Relaxed structures from a DFT study of a free-standing (101) film of 8 cation layers cut from polar orthorhombic (Pca21) HfO2; polar axis c, at +3% biaxial strain, with 1 × (OH⁻ added on the positive face and H⁺ added on the negative face) per 39 Å² cell

They can include metastable forms, forms that only their symmetry keeps from distorting, and reference structures, such as a clean host or a free molecule. Many lattices were held, and may come from another functional. Learned potentials proposed many of the starting structures, and made any amorphous part.

A film (2 H, 16 Hf and 33 O atoms), relaxed in r2SCAN+rVV10:
51
Lattice="5.1651 0 0 0 7.4759 0 0 0 29.6" pbc="T T F"
H 0.347 1.257 7.007
O 0.546 0.479 7.527
O 4.679 3.147 9.026
O 2.439 5.844 9.201
Hf 1.322 0.162 9.269
O 2.131 2.196 9.316
Hf 1.099 4.15 9.575
O 0.047 6.016 9.7
Hf 3.738 2.287 10.564
O 0.217 1.018 10.832
Hf 3.662 5.842 10.919
O 2.716 0.222 10.961
O 2.587 4.048 11.034
O 5.155 3.989 11.398
Hf 1.308 0.381 12.551
O 2.796 2.133 12.626
O 4.805 6.65 12.625
Hf 1.46 3.805 12.848
O 2.364 5.781 12.783
O 0.353 2.068 13.442
Hf 3.814 5.933 14.309
O 2.384 0.247 14.396
O 0.318 4.717 14.403
Hf 3.762 1.895 14.516
O 2.771 3.811 14.566
O 4.81 0.124 15.21
Hf 1.343 3.985 16.128
O 2.739 5.799 16.147
O 4.832 2.799 16.175
O 2.406 1.878 16.309
Hf 1.382 7.466 16.31
O 0.335 5.663 16.996
Hf 3.825 2.077 17.841
O 2.439 3.868 17.911
O 0.323 0.862 17.961
Hf 3.75 5.514 18.047
O 2.752 7.408 18.079
O 4.833 3.724 18.784
Hf 1.365 0.071 19.638
O 2.675 1.927 19.65
O 4.78 6.419 19.736
O 2.359 5.497 19.835
Hf 1.316 3.653 20.028
O 0.294 1.743 20.587
Hf 3.826 5.628 21.34
O 2.426 0.047 21.426
Hf 3.667 1.68 21.402
O 0.288 4.539 21.489
O 2.941 3.553 21.654
O 4.599 7.317 22.464
H 0.394 7.306 22.593

A film (2 H, 16 Hf and 33 O atoms), relaxed in r2SCAN+rVV10:
51
Lattice="5.1651 0 0 0 7.4759 0 0 0 31.4" pbc="T T F"
H 0.354 1.265 7.021
O 0.55 0.492 7.549
O 4.673 3.164 9.051
O 2.433 5.864 9.227
Hf 1.316 0.181 9.297
O 2.124 2.215 9.344
Hf 1.092 4.168 9.6
O 0.039 6.035 9.726
Hf 3.732 2.306 10.592
O 0.21 1.036 10.86
Hf 3.655 5.862 10.945
O 2.71 0.241 10.987
O 2.581 4.068 11.06
O 5.148 4.006 11.422
Hf 1.303 0.399 12.58
O 2.788 2.151 12.654
O 4.796 6.671 12.656
O 2.354 5.8 12.809
Hf 1.452 3.821 12.872
O 0.347 2.084 13.475
Hf 3.803 5.949 14.335
O 2.375 0.267 14.424
O 0.3 4.721 14.418
Hf 3.754 1.916 14.551
O 2.764 3.834 14.59
O 4.798 0.144 15.247
Hf 1.324 3.986 16.144
O 4.81 2.805 16.224
O 2.719 5.826 16.171
Hf 1.369 0.016 16.338
O 2.376 1.905 16.325
O 0.317 5.669 16.993
Hf 3.771 2.075 17.895
O 2.412 3.886 17.925
O 0.347 0.886 18.028
Hf 3.75 5.538 18.04
O 2.789 7.474 18.088
O 4.761 3.723 18.835
Hf 1.41 0.148 19.675
O 2.629 1.972 19.705
O 4.828 6.396 19.718
O 2.279 5.577 19.77
Hf 1.279 3.67 20.032
O 0.348 1.692 20.725
Hf 3.727 5.584 21.223
O 2.886 0.018 21.483
O 2.809 3.75 21.548
O 0.2 4.504 21.509
Hf 3.735 1.914 21.585
O 4.109 1.802 23.483
H 3.789 1.851 24.379

A film (2 H, 16 Hf and 33 O atoms), relaxed in r2SCAN+rVV10:
51
Lattice="5.1651 0 0 0 7.4759 0 0 0 31.1" pbc="T T F"
H 0.368 1.243 6.99
O 0.569 0.471 7.519
O 4.695 3.147 9.02
O 2.456 5.847 9.196
Hf 1.338 0.163 9.266
O 2.146 2.197 9.315
Hf 1.114 4.151 9.57
O 0.063 6.016 9.697
Hf 3.754 2.29 10.561
O 0.229 1.016 10.827
Hf 3.677 5.845 10.915
O 2.73 0.223 10.96
O 2.602 4.052 11.029
O 0.005 3.988 11.392
Hf 1.322 0.383 12.55
O 2.809 2.138 12.622
O 4.817 6.651 12.625
Hf 1.473 3.806 12.843
O 2.376 5.781 12.782
O 0.366 2.067 13.435
Hf 3.823 5.934 14.306
O 2.401 0.251 14.391
O 0.319 4.705 14.392
Hf 3.777 1.896 14.514
O 2.78 3.817 14.57
O 4.831 0.124 15.207
Hf 1.339 3.968 16.118
O 4.845 2.76 16.171
O 2.752 5.826 16.156
Hf 1.389 0.001 16.315
O 2.406 1.88 16.301
O 0.34 5.661 16.961
Hf 3.808 2.047 17.852
O 2.438 3.883 17.882
O 0.373 0.842 17.994
Hf 3.784 5.522 18.014
O 2.842 0.001 18.102
O 4.809 3.708 18.698
Hf 1.454 0.163 19.685
O 2.674 2.049 19.692
O 2.282 5.553 19.732
O 4.897 6.29 19.796
Hf 1.252 3.61 19.963
O 0.346 1.678 20.585
Hf 3.612 5.631 21.207
O 2.864 0.059 21.4
O 4.995 4.066 21.424
Hf 3.825 2.229 21.552
O 2.533 3.863 21.628
O 4.085 1.751 23.426
H 4.634 2.134 24.11
